Relaxed point defects in Bi4SeS5 (C2/m)

Each is one defect in a periodic cell, named by the atoms that it adds and removes. Nearby atoms may have rearranged, and its site needn't be the most stable one. Unless it was free, the lattice is the bulk crystal's, which may come from another functional.

One interstitial Br atom (Bi20BrS25Se5, charge -1), relaxed in r2SCAN+rVV10:
51
Lattice="8.806 -6.0979 -0.2434 -2.0208 -8.1305 7.8988 -6.7853 -6.0979 -7.6554" pbc="T T T"
S -1.209 -9.909 -6.669
Bi 1.675 -10.002 -5.745
Bi -7.104 -8.137 -5.463
S -4.591 -8.118 -5.005
S 0.701 -12.213 -4.166
S 1.48 -8.047 -3.847
S -7.467 -10.229 -3.643
S -2.274 -14.222 -2.766
S -2.269 -10.148 -2.72
S -2.46 -6.305 -2.658
Bi 0.214 -14.17 -2.254
Bi 0.071 -6.079 -2.268
Bi 0.248 -10.181 -2.168
S 3.137 -14.166 -1.314
S 3.12 -10.232 -1.294
S 3.172 -5.988 -1.248
S -5.662 -12.396 -1.066
Bi 5.763 -10.138 -1.057
Bi 5.82 -6.016 -0.951
Bi -3.046 -16.247 -0.865
Bi -2.999 -12.236 -0.826
Bi -2.982 -8.2 -0.825
Se -0.025 -8.1 -0.169
Se -0.101 -16.282 -0.098
Se -0.013 -12.186 -0.129
Se -0.06 -4.129 -0.072
Bi 3.019 -12.222 0.647
Bi 2.912 -8.09 0.647
Bi 2.921 -4.023 0.718
Bi -5.863 -10.219 0.851
S 5.597 -8.238 0.926
Bi -5.815 -14.248 0.993
S -3.084 -14.281 1.062
S -3.23 -10.255 1.099
S -3.151 -6.062 1.126
Bi -0.327 -6.088 2.18
Bi -0.021 -10.334 2.432
S 2.204 -18.226 2.549
S 2.572 -14.382 2.496
Bi 0.036 -14.064 2.469
S 2.503 -9.999 2.538
S 2.222 -6.157 2.567
Br -2.772 -12.165 3.619
S -1.213 -8.266 3.817
S 0.561 -12.179 4.201
S 4.529 -12.278 4.999
S 4.28 -16.033 5.111
Bi 7.066 -12.221 5.516
Bi -1.949 -10.164 5.614
S 0.996 -10.122 6.708
Se -1.995 -8.182 7.831

One interstitial Br atom (Bi20BrS25Se5, charge +1), relaxed in r2SCAN+rVV10:
51
Lattice="8.806 -6.0979 -0.2434 -2.0208 -8.1305 7.8988 -6.7853 -6.0979 -7.6554" pbc="T T T"
Se -6.661 -6.093 -7.526
S -0.955 -10.171 -6.576
Bi 1.615 -9.944 -5.817
Bi -7.082 -8.292 -5.629
S -4.563 -8.094 -4.925
S 0.144 -12.662 -4.404
S 1.419 -7.935 -3.971
S 1.811 -11.676 -3.705
S -2.038 -10.21 -2.854
S -2.091 -6.066 -2.846
S -2.376 -14.391 -2.688
Bi 0.177 -14.343 -2.323
Bi 0.427 -5.988 -2.305
Bi 0.438 -9.935 -2.129
S 3.195 -14.235 -1.4
S 3.265 -9.97 -1.276
Bi -2.892 -8.087 -1.08
S 3.274 -5.957 -1.103
Bi 5.981 -6.078 -1.008
S -5.633 -12.212 -0.906
Bi -2.902 -12.162 -0.938
Bi -2.867 -4.045 -0.912
Bi -2.874 -16.237 -0.759
Se 0.078 -12.111 -0.22
Se 0.114 -16.217 -0.056
Se 0.071 -7.95 -0.06
Se 0.144 -4.143 -0.031
Bi 3.033 -12.122 0.619
Bi 3.045 -8.085 0.748
Bi -5.674 -9.99 0.791
S 5.73 -8.275 0.848
S -3.014 -10.066 0.931
S -3.058 -6.141 0.951
Bi 3.043 -4.08 0.998
Bi -5.7 -14.281 1.067
S -2.966 -14.154 1.087
Bi -0.127 -14.09 2.08
Bi -0.247 -10.092 2.083
Bi -0.282 -6.134 2.158
S 2.427 -14.064 2.483
S 2.304 -10.213 2.517
S 2.276 -6.069 2.701
Br 2.496 -18.049 2.827
S 7.471 -10.274 3.576
S -1.293 -12.056 3.718
S -0.491 -8.179 4.067
S 4.588 -12.241 5.054
S -4.099 -10.012 5.232
Bi 7.148 -12.221 5.471
Bi -1.575 -10.129 5.687
S 1.216 -10.111 6.882

One interstitial Br atom (Bi20BrS25Se5, atomic moments summing to 0.7 μB), relaxed in r2SCAN+rVV10:
51
Lattice="8.806 -6.0979 -0.2434 -2.0208 -8.1305 7.8988 -6.7853 -6.0979 -7.6554" pbc="T T T"
S -1.201 -9.921 -6.671
Bi 1.67 -10.009 -5.745
Bi -7.099 -8.141 -5.459
S -4.584 -8.12 -5.012
S 0.679 -12.213 -4.167
S 1.47 -8.062 -3.85
S -7.439 -10.214 -3.635
S -2.272 -14.213 -2.761
S -2.256 -10.139 -2.71
S -2.447 -6.335 -2.646
Bi 0.221 -14.173 -2.26
Bi 0.272 -10.195 -2.182
Bi 0.095 -6.118 -2.235
S 3.167 -14.166 -1.294
S 3.153 -6.014 -1.255
S 3.114 -10.211 -1.25
S -5.659 -12.382 -1.068
Bi 5.764 -10.127 -1.06
Bi 5.82 -6.004 -0.97
Bi -3.041 -16.247 -0.854
Bi -2.993 -12.251 -0.84
Bi -2.972 -8.215 -0.817
Se -0.079 -16.281 -0.088
Se -0.002 -12.196 -0.121
Se -0.019 -8.118 -0.144
Se -0.059 -4.129 -0.065
Bi 3.021 -12.231 0.668
Bi 2.914 -8.071 0.661
Bi 2.924 -4.005 0.731
Bi -5.867 -10.241 0.876
S 5.587 -8.228 0.915
Bi -5.816 -14.243 0.976
S -3.093 -14.272 1.068
S -3.209 -10.233 1.115
S -3.142 -6.085 1.102
Bi -0.327 -6.071 2.186
Bi 0.011 -14.092 2.414
Bi -0.094 -10.284 2.369
S 2.21 -18.245 2.55
S 2.547 -14.392 2.508
S 2.447 -9.976 2.534
S 2.229 -6.154 2.568
Br -2.754 -12.193 3.661
S -1.239 -8.254 3.814
S 0.552 -12.152 4.107
S 4.524 -12.262 4.995
S 4.285 -16.034 5.102
Bi 7.067 -12.214 5.51
Bi -1.949 -10.135 5.638
S 1.011 -10.136 6.694
Se -2.009 -8.173 7.823
